Relaxed structures: R-3m PtTe(0001) on Fm-3m Co2FeAl(111)

1 cell of PtTe(0001) on 1 of Co2FeAl(111), with [11-20] along [10-1]; the film is strained by +0.8% and +0.8% in the plane and −0.8% along its normal. The learned potential PET-MAD placed the film on the substrate, for up to three pairs of terminations. DFT then relaxed up to 6 Å on each side of the interface, with the rest of the substrate held and the rest of the film rigid, and the same atoms of each slab alone.

The interface (4 Al, 8 Co, 4 Fe, 4 Pt and 4 Te atoms), relaxed in r2SCAN+rVV10:
24
Lattice="3.9907 0 0 -1.9953 3.456 0 0 0 38.4" pbc="T T F"
Co 0 0 7.032
Al 1.995 1.152 7.846
Co 0 2.304 8.661
Fe 0 0 9.476
Co 1.995 1.152 10.29
Al 0 2.304 11.105
Co 0 0 11.92
Fe 1.995 1.152 12.734
Co 0 2.304 13.549
Al 0 0 14.356
Co 1.995 1.152 15.187
Fe 0 2.304 15.979
Co -1.994 3.455 16.843
Al 1.997 1.151 17.605
Co 0.004 2.301 18.484
Fe 3.988 0.002 19.222
Te 1.988 1.156 20.676
Pt 0 0 22.027
Pt 0.006 2.301 23.484
Te 2.002 1.148 24.706
Te 3.965 0.016 27.457
Pt -0.024 2.318 28.69
Pt 1.971 1.165 30.166
Te 3.967 0.012 31.376

The strained slab of R-3m PtTe(0001) alone (4 Pt and 4 Te atoms), relaxed in r2SCAN+rVV10:
8
Lattice="3.9907 0 0 -1.9953 3.456 0 0 0 24" pbc="T T F"
Te 2.01 1.146 6.729
Pt -1.979 3.449 7.95
Pt 0.014 2.299 9.409
Te 2.015 1.143 10.646
Te 0.002 0.003 13.356
Pt 0.004 2.306 14.589
Pt 1.999 1.152 16.066
Te 0.004 0 17.275

The interface (4 Al, 8 Co, 4 Fe, 4 Pt and 4 Te atoms), relaxed in r2SCAN+rVV10:
24
Lattice="3.9907 0 0 -1.9953 3.456 0 0 0 38.4" pbc="T T F"
Al 1.995 1.152 6.952
Co 0 2.304 7.767
Fe 0 0 8.582
Co 1.995 1.152 9.396
Al 0 2.304 10.211
Co 0 0 11.025
Fe 1.995 1.152 11.84
Co 0 2.304 12.655
Al 0 0 13.469
Co 1.996 1.152 14.289
Fe 0 2.304 15.106
Co 0 0 15.903
Al 1.996 1.151 16.744
Co 0 2.303 17.585
Fe -1.993 3.454 18.254
Co 2.001 1.149 19.198
Te 3.965 0.003 20.786
Pt 1.962 1.159 22.053
Pt -0.037 2.313 23.522
Te 3.952 0.01 24.745
Te 1.933 1.175 27.485
Pt -0.063 2.325 28.718
Pt 3.926 0.019 30.194
Te 1.931 1.171 31.404

The interface (4 Al, 8 Co, 4 Fe, 4 Pt and 4 Te atoms), relaxed in r2SCAN+rVV10:
24
Lattice="3.9907 0 0 -1.9953 3.456 0 0 0 40.32" pbc="T T F"
Co 1.995 1.152 7.433
Fe 0 2.304 8.247
Co 0 0 9.062
Al 1.995 1.152 9.877
Co 0 2.304 10.691
Fe 0 0 11.506
Co 1.995 1.152 12.32
Al 0 2.304 13.135
Co 0 0 13.95
Fe 1.995 1.152 14.776
Co -0.001 2.304 15.589
Al 3.989 0.001 16.373
Co 1.993 1.153 17.21
Fe -0.003 2.306 18.085
Co 3.987 0.002 18.753
Al 1.999 1.15 19.614
Te 2.008 1.155 22.318
Pt 0.009 2.309 23.515
Pt 0.002 0.009 24.981
Te 1.997 1.161 26.212
Te 0.018 2.307 28.946
Pt 0.017 0.001 30.179
Pt 2.011 1.152 31.655
Te 0.016 2.304 32.865
